Relaxed structures: F-43m ZrCoBi(110) on Pnma GeS(001)

3 cells of ZrCoBi(110) on 2 of GeS(001), with [1-1-2] along [010]; the film is strained by −1.5% and −4.6% in the plane and +2.5% along its normal. The learned potential PET-MAD placed the film on the substrate, for up to three pairs of terminations. DFT then relaxed up to 6 Å on each side of the interface, with the rest of the substrate held and the rest of the film rigid, and the same atoms of each slab alone.

The interface (33 Bi, 33 Co, 40 Ge, 40 S and 33 Zr atoms), relaxed in r2SCAN+rVV10:
179
Lattice="7.2042 0 0 0 10.5188 0 0 0 60.48" pbc="T T F"
Ge 2.708 0.469 6.855
Ge 6.31 0.469 6.855
S 0.908 1.477 8.125
S 4.51 1.477 8.125
S 2.705 8.924 8.139
S 6.307 8.924 8.139
Ge 0.899 3.919 8.614
Ge 4.501 3.919 8.614
Ge 0.903 9.251 9.734
Ge 4.505 9.251 9.734
S 2.7 3.632 10.192
S 6.302 3.632 10.192
S 0.902 6.888 10.317
S 4.505 6.888 10.317
Ge 2.708 1.262 10.922
Ge 6.31 1.262 10.922
Ge 2.705 6.58 11.91
Ge 6.307 6.58 11.91
S 0.909 1.608 12.508
S 4.511 1.608 12.508
S 2.702 8.924 12.617
S 6.304 8.924 12.617
Ge 0.9 3.96 13.166
Ge 4.503 3.96 13.166
Ge 0.9 9.219 14.212
Ge 4.503 9.219 14.212
S 2.702 3.664 14.761
S 6.304 3.664 14.761
S 0.9 6.854 14.822
S 4.503 6.854 14.822
Ge 2.702 1.299 15.37
Ge 6.304 1.299 15.37
Ge 2.702 6.559 16.417
Ge 6.304 6.559 16.417
S 0.9 1.595 16.965
S 4.503 1.595 16.965
S 2.702 8.924 17.026
S 6.304 8.924 17.026
Ge 0.9 3.96 17.575
Ge 4.503 3.96 17.575
Ge 0.9 9.219 18.621
Ge 4.503 9.219 18.621
S 2.702 3.664 19.17
S 6.304 3.664 19.17
S 0.9 6.854 19.231
S 4.503 6.854 19.231
Ge 2.702 1.299 19.78
Ge 6.304 1.299 19.78
Ge 2.702 6.559 20.826
Ge 6.304 6.559 20.826
S 0.9 1.595 21.375
S 4.503 1.595 21.375
S 2.702 8.924 21.435
S 6.304 8.924 21.435
Ge 0.9 3.96 21.984
Ge 4.503 3.96 21.984
Ge 0.9 9.219 23.031
Ge 4.503 9.219 23.031
S 6.303 3.649 23.602
S 2.713 3.654 23.579
S 0.866 6.866 23.648
S 4.481 6.858 23.69
Ge 2.666 1.272 24.13
Ge 6.372 1.274 24.192
Ge 2.671 6.577 25.29
Ge 6.28 6.562 25.258
S 4.485 1.483 25.77
S 0.956 1.572 25.787
S 2.647 8.992 25.834
S 6.329 8.999 25.818
Ge 0.888 3.873 26.629
Ge 4.644 3.937 26.656
Ge 4.498 9.857 27.104
Ge 0.902 9.297 27.509
S 4.3 6.525 27.753
S 6.361 3.345 28.051
S 0.684 6.946 28.186
S 2.818 3.414 28.277
Ge 5.845 7.623 29.027
Ge 3.018 5.547 29.471
Bi 0.621 1.402 30.744
Bi 3.071 8.49 30.896
Zr 3.056 3.13 31.004
Bi 5.498 4.961 30.998
Zr 0.782 6.704 30.965
Co 0.799 4.105 31.143
Co 3.131 0.612 31.199
Co 5.598 7.675 31.176
Zr 5.511 10.213 31.162
Co 6.764 0.586 33.225
Zr 6.854 3.216 33.189
Co 4.405 4.119 33.234
Co 2.01 7.622 33.239
Zr 2.01 10.297 33.216
Bi 4.379 1.544 33.31
Bi 1.998 5.021 33.279
Zr 4.398 6.788 33.267
Bi 6.82 8.495 33.309
Co 3.194 0.619 35.5
Bi 0.742 1.481 35.478
Zr 3.171 3.238 35.505
Co 0.804 4.115 35.486
Bi 5.561 4.978 35.467
Zr 0.781 6.732 35.504
Co 5.596 7.621 35.509
Bi 3.142 8.508 35.483
Zr 5.574 10.239 35.495
Co 6.798 0.612 37.72
Bi 4.359 1.489 37.72
Zr 6.787 3.236 37.721
Co 4.397 4.118 37.72
Bi 1.958 4.995 37.72
Zr 4.386 6.742 37.721
Co 1.996 7.624 37.72
Bi 6.761 8.502 37.72
Zr 1.985 10.249 37.721
Co 3.196 0.612 39.956
Bi 0.757 1.489 39.956
Zr 3.185 3.236 39.957
Co 0.795 4.118 39.956
Bi 5.56 4.995 39.956
Zr 0.784 6.742 39.957
Co 5.598 7.624 39.956
Bi 3.158 8.502 39.956
Zr 5.587 10.249 39.957
Co 6.798 0.612 42.193
Bi 4.359 1.489 42.192
Zr 6.787 3.236 42.193
Co 4.397 4.118 42.193
Bi 1.958 4.995 42.192
Zr 4.386 6.742 42.193
Co 1.996 7.624 42.193
Bi 6.761 8.502 42.192
Zr 1.985 10.249 42.193
Co 3.196 0.612 44.429
Bi 0.757 1.489 44.428
Zr 3.185 3.236 44.429
Co 0.795 4.118 44.429
Bi 5.56 4.995 44.428
Zr 0.784 6.742 44.429
Co 5.598 7.624 44.429
Bi 3.158 8.502 44.428
Zr 5.587 10.249 44.429
Co 6.798 0.612 46.665
Bi 4.359 1.489 46.664
Zr 6.787 3.236 46.665
Co 4.397 4.118 46.665
Bi 1.958 4.995 46.664
Zr 4.386 6.742 46.665
Co 1.996 7.624 46.665
Bi 6.761 8.502 46.664
Zr 1.985 10.249 46.665
Co 3.19 0.609 48.862
Bi 0.746 1.48 48.917
Zr 3.174 3.23 48.856
Co 0.789 4.115 48.862
Bi 5.549 4.987 48.917
Zr 0.772 6.736 48.856
Co 5.592 7.622 48.862
Bi 3.147 8.493 48.917
Zr 5.575 10.243 48.856
Bi 4.382 1.505 51.034
Bi 1.981 5.012 51.034
Bi 6.783 8.518 51.034
Co 6.779 0.597 51.134
Co 4.378 4.104 51.134
Co 1.976 7.61 51.134
Zr 6.805 3.242 51.207
Zr 4.403 6.749 51.207
Zr 2.002 10.255 51.207
Co 3.18 0.608 53.15
Zr 3.15 3.218 53.198
Co 0.778 4.114 53.15
Zr 0.749 6.724 53.198
Co 5.581 7.62 53.15
Zr 5.552 10.23 53.198
Bi 0.703 1.47 53.605
Bi 5.505 4.977 53.605
Bi 3.104 8.483 53.605

The strained slab of F-43m ZrCoBi(110) alone (33 Bi, 33 Co and 33 Zr atoms), relaxed in r2SCAN+rVV10:
99
Lattice="7.2042 0 0 0 10.5188 0 0 0 35.84" pbc="T T F"
Bi 0.623 1.381 6.452
Bi 5.426 4.888 6.452
Bi 3.024 8.394 6.452
Zr 3.077 3.141 6.918
Zr 0.675 6.647 6.918
Zr 5.478 10.154 6.918
Co 3.143 0.556 6.954
Co 0.741 4.063 6.954
Co 5.544 7.569 6.954
Co 6.787 0.55 8.947
Zr 6.843 3.214 8.912
Co 4.386 4.057 8.947
Zr 4.441 6.72 8.912
Co 1.985 7.563 8.947
Zr 2.04 10.226 8.912
Bi 4.405 1.479 9.063
Bi 2.004 4.985 9.063
Bi 6.807 8.491 9.063
Co 3.209 0.57 11.236
Bi 0.76 1.439 11.191
Zr 3.185 3.191 11.243
Co 0.808 4.077 11.236
Bi 5.563 4.945 11.191
Zr 0.784 6.697 11.243
Co 5.611 7.583 11.236
Bi 3.161 8.451 11.191
Zr 5.587 10.203 11.243
Co 6.809 0.57 13.45
Bi 4.37 1.447 13.449
Co 4.408 4.076 13.45
Bi 1.969 4.954 13.449
Co 2.006 7.583 13.45
Bi 6.771 8.46 13.449
Zr 6.798 3.194 13.45
Zr 4.397 6.701 13.45
Zr 1.995 10.207 13.45
Co 3.207 0.57 15.686
Bi 0.768 1.447 15.685
Zr 3.196 3.194 15.686
Co 0.806 4.076 15.686
Bi 5.571 4.954 15.685
Zr 0.795 6.701 15.686
Co 5.608 7.583 15.686
Bi 3.169 8.46 15.685
Zr 5.598 10.207 15.686
Co 6.809 0.57 17.922
Bi 4.37 1.447 17.922
Zr 6.798 3.194 17.922
Co 4.408 4.076 17.922
Bi 1.969 4.954 17.922
Zr 4.397 6.701 17.922
Co 2.006 7.583 17.922
Bi 6.771 8.46 17.922
Zr 1.995 10.207 17.922
Co 3.207 0.57 20.158
Bi 0.768 1.447 20.158
Zr 3.196 3.194 20.159
Co 0.806 4.076 20.158
Bi 5.571 4.954 20.158
Zr 0.795 6.701 20.159
Co 5.608 7.583 20.158
Bi 3.169 8.46 20.158
Zr 5.598 10.207 20.159
Co 6.809 0.57 22.395
Bi 4.37 1.447 22.394
Zr 6.798 3.194 22.395
Co 4.408 4.076 22.395
Bi 1.969 4.954 22.394
Zr 4.397 6.701 22.395
Co 2.006 7.583 22.395
Bi 6.771 8.46 22.394
Zr 1.995 10.207 22.395
Co 3.201 0.568 24.592
Bi 0.757 1.439 24.646
Zr 3.184 3.188 24.586
Co 0.8 4.074 24.592
Bi 5.56 4.945 24.646
Zr 0.783 6.695 24.586
Co 5.602 7.58 24.592
Bi 3.158 8.451 24.646
Zr 5.586 10.201 24.586
Bi 4.393 1.464 26.763
Bi 1.991 4.97 26.763
Bi 6.794 8.476 26.763
Co 6.79 0.556 26.863
Zr 6.815 3.201 26.936
Co 4.388 4.062 26.863
Zr 4.414 6.707 26.936
Co 1.987 7.568 26.863
Zr 2.013 10.213 26.936
Co 3.191 0.566 28.88
Zr 3.161 3.176 28.928
Co 0.789 4.072 28.88
Zr 0.76 6.682 28.928
Co 5.592 7.579 28.88
Zr 5.562 10.189 28.928
Bi 0.713 1.429 29.334
Bi 5.516 4.935 29.334
Bi 3.115 8.441 29.334
